Relaxed structures from a DFT study of Y on Ga's site in Ga2O3 (C2/m)

They can include metastable forms and reference structures, such as a clean host or a free molecule. Learned potentials proposed many of the starting structures, and made any amorphous part.

A periodic cell (Ga67O102Y), relaxed in HSE06:
170
Lattice="-3.3664 -4.563 -11.2802 -1.3865 -12.168 5.6401 -10.8923 6.084 -5.6401" pbc="T T T"
Ga -13.557 1.519 -15.255
O -13.088 -4.573 -13.492
O -13.11 -1.52 -13.486
O -13.084 1.532 -13.483
Ga -10.208 -3.058 -12.943
Ga -10.208 -0.018 -12.943
O -9.21 -4.574 -12.665
O -9.224 -1.539 -12.649
Ga -13.438 -6.091 -12.333
Ga -13.432 -3.05 -12.336
Ga -13.428 0.008 -12.326
O -11.539 -6.099 -11.65
O -11.559 -3.04 -11.656
O -5.404 -4.564 -11.644
O -11.554 -0.005 -11.645
O -13.599 -7.61 -10.926
O -7.451 -6.081 -10.942
O -13.605 -4.565 -10.931
O -7.464 -3.052 -10.913
O -13.61 -1.52 -10.923
Ga -11.73 -10.672 -10.253
Ga -11.729 -4.544 -10.256
Ga -11.706 -7.607 -10.238
Ga -5.567 -6.085 -10.223
Ga -5.557 -3.042 -10.239
Ga -11.724 -1.511 -10.236
Ga -11.726 1.525 -10.224
O -9.825 -4.523 -9.965
O -3.653 -6.087 -9.907
O -9.811 -1.507 -9.916
O -9.815 1.518 -9.908
O -9.772 -7.607 -9.807
Ga -8.817 -9.191 -9.692
Ga -8.817 -6.023 -9.695
Ga -8.819 -3.022 -9.624
Ga -8.817 0.006 -9.623
O -12.066 -12.185 -9.076
O -12.086 -9.151 -9.119
O -12.088 -6.062 -9.12
O -5.876 -4.554 -9.086
O -12.066 -3.03 -9.082
O -5.903 -1.524 -9.078
O -12.067 0.006 -9.075
O -12.043 3.053 -9.066
O -5.917 -7.604 -9.046
O -8.275 -9.367 -7.963
O -8.276 -5.846 -7.966
O -8.366 -2.977 -7.852
O -8.367 -12.235 -7.845
O -8.354 0.023 -7.85
Ga -5.45 -13.692 -7.299
Ga -5.455 -10.659 -7.302
Ga -11.713 -9.175 -7.334
Ga -5.372 -7.604 -7.282
Ga -11.714 -6.039 -7.334
Ga -5.458 -4.555 -7.305
Ga -11.602 -3.028 -7.306
Ga -5.459 -1.517 -7.302
Ga -11.602 0.009 -7.303
Ga -11.593 3.046 -7.291
O -10.841 -7.606 -7.069
O -4.457 -12.176 -7.015
O -10.63 -10.645 -7.027
O -4.44 -9.152 -7.019
O -4.438 -6.057 -7.018
O -10.633 -4.567 -7.031
O -4.467 -3.034 -7.011
O -10.614 -1.509 -7.016
O -10.609 1.524 -7.009
O -10.601 4.564 -7.013
Y -8.717 -7.606 -6.809
Ga -8.693 -13.728 -6.675
Ga -8.694 -10.733 -6.681
Ga -8.698 -4.479 -6.687
Ga -2.57 -3.04 -6.672
Ga -8.699 -1.483 -6.685
Ga -8.694 1.53 -6.683
O -6.791 -13.704 -5.999
O -6.782 -10.682 -5.996
O -12.976 -9.147 -5.978
O -12.977 -6.057 -5.978
O -6.786 -4.533 -6.001
O -6.799 -1.507 -6.005
O -6.799 1.52 -6.001
O -6.653 -7.607 -5.933
O -8.854 -12.199 -5.275
O -2.719 -4.564 -5.274
O -8.856 -3.013 -5.283
O -2.714 -1.517 -5.27
O -8.857 0.008 -5.279
O -8.853 3.037 -5.278
O -8.831 -9.254 -5.221
O -8.832 -5.957 -5.223
Ga -6.941 -12.177 -4.592
Ga -6.935 -9.147 -4.57
Ga -13.089 -7.601 -4.589
Ga -6.94 -6.069 -4.572
Ga -6.951 -3.035 -4.603
Ga -6.961 -0.001 -4.597
Ga -6.967 3.031 -4.594
O -5.029 -15.209 -4.267
O -5.025 -12.18 -4.262
O -11.152 -7.601 -4.296
O -11.199 -4.55 -4.268
O -5.04 -3.036 -4.264
O -11.183 -1.52 -4.276
O -5.049 -0.003 -4.266
O -11.184 1.524 -4.267
O -5.026 -9.143 -4.245
O -5.033 -6.078 -4.247
Ga -4.035 -13.696 -3.972
Ga -4.038 -10.661 -3.972
Ga -10.197 -9.144 -3.969
Ga -4.055 -7.609 -3.981
Ga -10.197 -6.057 -3.967
Ga -4.054 -4.557 -3.977
Ga -10.199 -3.038 -3.984
Ga -4.055 -1.518 -3.98
Ga -10.201 0 -3.98
Ga -10.19 3.041 -3.982
O -7.266 -10.668 -3.42
O -7.307 -7.607 -3.431
O -7.268 -4.542 -3.427
O -7.296 -1.524 -3.442
O -7.307 1.511 -3.436
O -3.58 -13.689 -2.193
O -3.586 -10.656 -2.193
O -9.744 -9.124 -2.198
O -3.594 -7.609 -2.204
O -9.737 -6.077 -2.197
O -3.584 -4.558 -2.208
O -9.732 -3.045 -2.212
O -3.583 -1.528 -2.212
O -3.593 1.501 -2.205
Ga -6.839 -7.602 -1.658
Ga -6.828 -4.557 -1.657
Ga -6.837 -1.527 -1.672
Ga -6.834 -10.647 -1.646
O -5.852 -12.171 -1.359
O -5.85 -9.122 -1.366
O -5.843 -6.082 -1.379
O -11.985 -4.563 -1.372
O -5.844 -3.038 -1.333
Ga -3.926 -6.087 -1.058
Ga -3.921 -3.044 -1.056
Ga -3.924 -0.012 -1.054
Ga -3.955 -12.169 -1.028
Ga -3.937 -9.125 -1.043
Ga -10.079 -7.603 -1.05
Ga -10.072 -4.557 -1.044
O -2.05 -9.118 -0.363
O -8.192 -7.613 -0.372
O -2.047 -6.082 -0.366
O -8.172 -4.555 -0.365
O -2.04 -3.04 -0.347
O -4.088 -4.564 0.339
O -4.113 -10.635 0.373
O -4.101 -7.602 0.368
O -10.244 -6.095 0.354
Ga -2.206 -7.607 1.042
Ga -2.22 -10.64 1.056
Ga -2.206 -4.563 1.058
O -6.46 -6.128 1.321
O -6.445 -9.139 1.37
Ga -5.453 -10.651 1.665
Ga -5.448 -7.626 1.66
O -2.535 -12.171 2.21
O -2.55 -9.123 2.209
O -2.515 -6.092 2.197
Ga -2.081 -12.166 3.985

A periodic cell (Ga67O102Y), relaxed in DD-r2SCAN (26.5% exact exchange):
170
Lattice="-3.3153 -4.5262 -11.2031 -1.3831 -12.0698 5.6015 -10.7797 6.0349 -5.6015" pbc="T T T"
Ga -13.397 1.507 -15.15
O -12.932 -4.536 -13.399
O -12.955 -1.507 -13.394
O -12.928 1.521 -13.39
Ga -10.094 -3.033 -12.854
Ga -10.094 -0.019 -12.854
O -9.098 -4.536 -12.579
O -9.112 -1.527 -12.563
Ga -13.282 -3.024 -12.25
Ga -13.288 -6.041 -12.245
Ga -13.278 0.009 -12.241
O -11.406 -6.05 -11.564
O -5.33 -4.527 -11.561
O -11.427 -3.014 -11.571
O -11.422 -0.004 -11.561
O -13.453 -7.547 -10.853
O -7.364 -6.032 -10.87
O -13.46 -4.527 -10.859
O -13.466 -1.507 -10.851
O -7.377 -3.028 -10.84
Ga -11.604 -10.586 -10.183
Ga -11.578 -7.545 -10.165
Ga -5.498 -6.034 -10.152
Ga -11.602 -4.506 -10.186
Ga -5.487 -3.016 -10.168
Ga -11.597 -1.499 -10.166
Ga -11.6 1.513 -10.153
O -9.718 -4.483 -9.894
O -3.602 -6.037 -9.836
O -9.704 -1.495 -9.844
O -9.708 1.506 -9.836
O -9.662 -7.544 -9.725
Ga -8.713 -9.119 -9.628
Ga -8.713 -5.97 -9.631
Ga -8.712 -2.996 -9.555
Ga -8.712 0.006 -9.555
O -11.965 -9.078 -9.056
O -11.967 -6.012 -9.057
O -11.945 -12.085 -9.013
O -5.855 -7.542 -8.982
O -5.809 -4.516 -9.023
O -11.945 -3.005 -9.018
O -5.84 -1.512 -9.014
O -11.946 0.006 -9.012
O -11.923 3.029 -9.002
O -8.168 -9.306 -7.914
O -8.169 -5.782 -7.917
O -8.266 -12.139 -7.79
O -8.265 -2.949 -7.796
O -8.253 0.024 -7.795
Ga -5.396 -10.572 -7.253
Ga -11.601 -9.104 -7.283
Ga -11.601 -5.985 -7.283
Ga -5.401 -4.517 -7.255
Ga -11.485 -3.002 -7.255
Ga -5.401 -1.504 -7.252
Ga -11.484 0.01 -7.253
Ga -5.39 -13.581 -7.248
Ga -5.31 -7.542 -7.232
Ga -11.476 3.023 -7.24
O -4.401 -12.077 -6.969
O -10.516 -10.559 -6.981
O -4.384 -9.079 -6.973
O -10.74 -7.544 -7.018
O -4.382 -6.006 -6.972
O -10.518 -4.529 -6.986
O -4.412 -3.008 -6.965
O -10.499 -1.495 -6.969
O -10.494 1.513 -6.963
O -10.486 4.528 -6.967
Y -8.624 -7.544 -6.78
Ga -8.597 -13.618 -6.627
Ga -8.599 -10.649 -6.632
Ga -8.603 -4.439 -6.638
Ga -2.534 -3.015 -6.623
Ga -8.604 -1.468 -6.637
Ga -8.598 1.52 -6.636
O -6.713 -13.593 -5.953
O -6.708 -4.493 -5.954
O -6.722 -1.493 -5.958
O -6.722 1.509 -5.955
O -6.704 -10.598 -5.95
O -12.843 -9.074 -5.93
O -6.576 -7.545 -5.888
O -12.843 -6.006 -5.93
O -8.763 -12.102 -5.241
O -8.741 -9.182 -5.192
O -8.742 -5.905 -5.193
O -2.688 -4.527 -5.241
O -8.766 -2.986 -5.248
O -2.683 -1.504 -5.236
O -8.766 0.01 -5.245
O -8.762 3.014 -5.246
Ga -6.869 -12.079 -4.559
Ga -12.96 -7.54 -4.557
Ga -6.879 -3.009 -4.57
Ga -6.889 0.001 -4.564
Ga -6.894 3.008 -4.563
Ga -6.864 -9.073 -4.54
Ga -6.869 -6.019 -4.542
O -11.043 -7.539 -4.261
O -4.974 -15.085 -4.234
O -4.972 -12.082 -4.228
O -4.973 -9.07 -4.212
O -4.981 -6.028 -4.214
O -11.088 -4.513 -4.235
O -4.988 -3.01 -4.229
O -11.071 -1.508 -4.244
O -4.997 -0.001 -4.233
O -11.073 1.513 -4.234
Ga -4.006 -7.547 -3.953
Ga -10.09 -3.013 -3.953
Ga -4.006 -1.504 -3.95
Ga -10.093 0.001 -3.951
Ga -10.081 3.017 -3.954
Ga -3.983 -13.585 -3.942
Ga -3.988 -10.575 -3.943
Ga -10.09 -9.069 -3.943
Ga -10.089 -6.008 -3.94
Ga -4.005 -4.52 -3.949
O -7.199 -10.582 -3.396
O -7.241 -7.545 -3.408
O -7.202 -4.504 -3.402
O -7.229 -1.51 -3.416
O -7.24 1.501 -3.41
O -3.532 -13.578 -2.176
O -3.539 -10.569 -2.177
O -9.639 -9.049 -2.185
O -3.548 -7.547 -2.189
O -9.631 -6.027 -2.183
O -3.538 -4.521 -2.193
O -9.627 -3.02 -2.195
O -3.538 -1.515 -2.195
O -3.547 1.489 -2.19
Ga -6.775 -1.514 -1.66
Ga -6.772 -10.559 -1.634
Ga -6.777 -7.539 -1.648
Ga -6.765 -4.52 -1.646
O -5.793 -12.072 -1.351
O -5.79 -9.047 -1.359
O -5.783 -6.033 -1.371
O -11.867 -4.525 -1.365
O -5.785 -3.013 -1.322
Ga -3.885 -6.038 -1.05
Ga -3.915 -12.069 -1.018
Ga -3.897 -9.051 -1.034
Ga -9.979 -7.541 -1.043
Ga -9.973 -4.52 -1.035
Ga -3.879 -3.019 -1.048
Ga -3.883 -0.011 -1.046
O -2.028 -9.044 -0.356
O -8.112 -7.552 -0.366
O -2.024 -6.032 -0.36
O -8.09 -4.517 -0.357
O -2.017 -3.015 -0.34
O -10.15 -6.045 0.348
O -4.052 -4.527 0.333
O -4.078 -10.547 0.368
O -4.065 -7.539 0.363
Ga -2.187 -7.546 1.035
Ga -2.203 -10.554 1.051
Ga -2.189 -4.526 1.051
O -6.404 -6.079 1.314
O -6.389 -9.064 1.364
Ga -5.4 -10.563 1.656
Ga -5.393 -7.564 1.651
O -2.524 -12.072 2.198
O -2.537 -9.048 2.195
O -2.499 -6.044 2.182
Ga -2.072 -12.067 3.958

A periodic cell (Ga67O102Y), relaxed in r2SCAN:
170
Lattice="-3.3555 -4.5596 -11.2827 -1.3864 -12.1589 5.6413 -10.8701 6.0794 -5.6413" pbc="T T T"
Ga -13.52 1.519 -15.255
O -13.04 -4.57 -13.493
O -13.064 -1.518 -13.488
O -13.037 1.533 -13.485
Ga -10.189 -3.055 -12.948
Ga -10.189 -0.018 -12.948
O -9.185 -4.569 -12.671
O -9.199 -1.537 -12.655
Ga -13.407 -6.086 -12.333
Ga -13.401 -3.046 -12.338
Ga -13.397 0.009 -12.329
O -11.53 -3.036 -11.651
O -11.508 -6.094 -11.643
O -5.385 -4.56 -11.64
O -11.525 -0.004 -11.641
O -13.571 -7.603 -10.932
O -7.434 -6.077 -10.95
O -13.579 -4.561 -10.938
O -7.448 -3.05 -10.919
O -13.584 -1.518 -10.931
Ga -11.706 -10.663 -10.254
Ga -11.705 -4.54 -10.256
Ga -11.679 -7.601 -10.236
Ga -5.552 -6.079 -10.223
Ga -5.542 -3.038 -10.24
Ga -11.699 -1.51 -10.238
Ga -11.703 1.524 -10.224
O -9.806 -4.515 -9.962
O -3.642 -6.081 -9.904
O -9.791 -1.505 -9.912
O -9.795 1.518 -9.905
O -9.748 -7.6 -9.783
Ga -8.792 -9.188 -9.695
Ga -8.792 -6.012 -9.698
Ga -8.792 -3.017 -9.621
Ga -8.792 0.008 -9.621
O -12.058 -12.174 -9.078
O -12.076 -9.143 -9.12
O -12.078 -6.057 -9.12
O -5.873 -4.549 -9.088
O -12.058 -3.027 -9.083
O -5.905 -1.522 -9.078
O -12.059 0.006 -9.077
O -12.037 3.051 -9.066
O -5.921 -7.597 -9.046
O -8.232 -9.374 -7.97
O -8.233 -5.826 -7.973
O -8.329 -2.972 -7.851
O -8.317 0.024 -7.851
O -8.331 -12.227 -7.845
Ga -5.441 -13.681 -7.302
Ga -5.447 -10.651 -7.306
Ga -11.699 -9.17 -7.335
Ga -5.362 -7.598 -7.285
Ga -11.699 -6.031 -7.335
Ga -5.452 -4.551 -7.308
Ga -11.583 -3.025 -7.309
Ga -5.452 -1.515 -7.305
Ga -11.582 0.01 -7.307
Ga -11.573 3.045 -7.294
O -10.828 -7.6 -7.063
O -4.444 -12.166 -7.02
O -10.606 -10.636 -7.033
O -4.428 -9.145 -7.024
O -4.425 -6.05 -7.024
O -10.608 -4.563 -7.038
O -4.455 -3.03 -7.015
O -10.59 -1.507 -7.021
O -10.584 1.524 -7.015
O -10.576 4.561 -7.019
Y -8.699 -7.6 -6.84
Ga -8.673 -13.718 -6.676
Ga -8.675 -10.726 -6.681
Ga -8.679 -4.474 -6.686
Ga -2.563 -3.037 -6.671
Ga -8.679 -1.48 -6.685
Ga -8.673 1.531 -6.686
O -6.772 -13.693 -5.993
O -6.764 -10.674 -5.991
O -12.949 -9.141 -5.969
O -12.949 -6.051 -5.969
O -6.768 -4.528 -5.995
O -6.781 -1.504 -5.998
O -6.781 1.52 -5.996
O -6.638 -7.601 -5.931
O -8.838 -12.191 -5.28
O -2.717 -4.561 -5.28
O -8.841 -3.009 -5.288
O -2.711 -1.515 -5.275
O -8.841 0.009 -5.284
O -8.837 3.036 -5.286
O -8.816 -9.244 -5.234
O -8.818 -5.954 -5.235
Ga -6.928 -12.168 -4.59
Ga -6.925 -9.138 -4.574
Ga -13.065 -7.595 -4.586
Ga -6.93 -6.065 -4.576
Ga -6.939 -3.032 -4.601
Ga -6.948 0.001 -4.595
Ga -6.953 3.031 -4.594
O -5.018 -15.196 -4.262
O -5.016 -12.171 -4.256
O -11.135 -7.594 -4.286
O -11.178 -4.547 -4.263
O -5.033 -3.033 -4.256
O -11.162 -1.519 -4.272
O -5.041 -0.002 -4.261
O -11.163 1.524 -4.262
O -5.018 -9.136 -4.241
O -5.027 -6.074 -4.243
Ga -4.019 -13.684 -3.967
Ga -4.025 -10.652 -3.969
Ga -10.171 -9.135 -3.97
Ga -4.043 -7.603 -3.979
Ga -10.17 -6.054 -3.967
Ga -4.042 -4.554 -3.975
Ga -10.173 -3.036 -3.979
Ga -4.042 -1.516 -3.976
Ga -10.176 0 -3.976
Ga -10.163 3.04 -3.979
O -7.269 -10.659 -3.421
O -7.311 -7.601 -3.434
O -7.271 -4.538 -3.427
O -7.299 -1.521 -3.44
O -7.309 1.512 -3.435
O -3.554 -13.678 -2.19
O -3.561 -10.647 -2.192
O -9.706 -9.117 -2.201
O -3.57 -7.603 -2.205
O -9.699 -6.071 -2.199
O -3.559 -4.555 -2.209
O -9.694 -3.042 -2.21
O -3.559 -1.526 -2.211
O -3.568 1.5 -2.205
Ga -6.832 -7.595 -1.663
Ga -6.819 -4.554 -1.66
Ga -6.828 -1.525 -1.673
Ga -6.826 -10.637 -1.649
O -5.839 -12.161 -1.363
O -5.837 -9.113 -1.371
O -5.83 -6.078 -1.384
O -11.96 -4.558 -1.376
O -5.832 -3.035 -1.33
Ga -10.057 -7.597 -1.053
Ga -3.916 -6.083 -1.059
Ga -3.911 -3.041 -1.057
Ga -3.914 -0.011 -1.054
Ga -3.947 -12.158 -1.026
Ga -3.929 -9.117 -1.043
Ga -10.051 -4.554 -1.044
O -2.043 -9.111 -0.356
O -8.174 -7.607 -0.366
O -2.039 -6.076 -0.36
O -8.151 -4.551 -0.356
O -2.032 -3.037 -0.34
O -10.228 -6.089 0.348
O -4.083 -4.561 0.333
O -4.11 -10.625 0.368
O -4.096 -7.595 0.363
Ga -2.202 -7.601 1.043
Ga -2.218 -10.632 1.06
Ga -2.203 -4.56 1.06
O -6.451 -6.125 1.326
O -6.436 -9.131 1.376
Ga -5.44 -10.642 1.67
Ga -5.433 -7.621 1.665
O -2.551 -12.161 2.213
O -2.563 -9.115 2.211
O -2.523 -6.088 2.197
Ga -2.082 -12.156 3.984
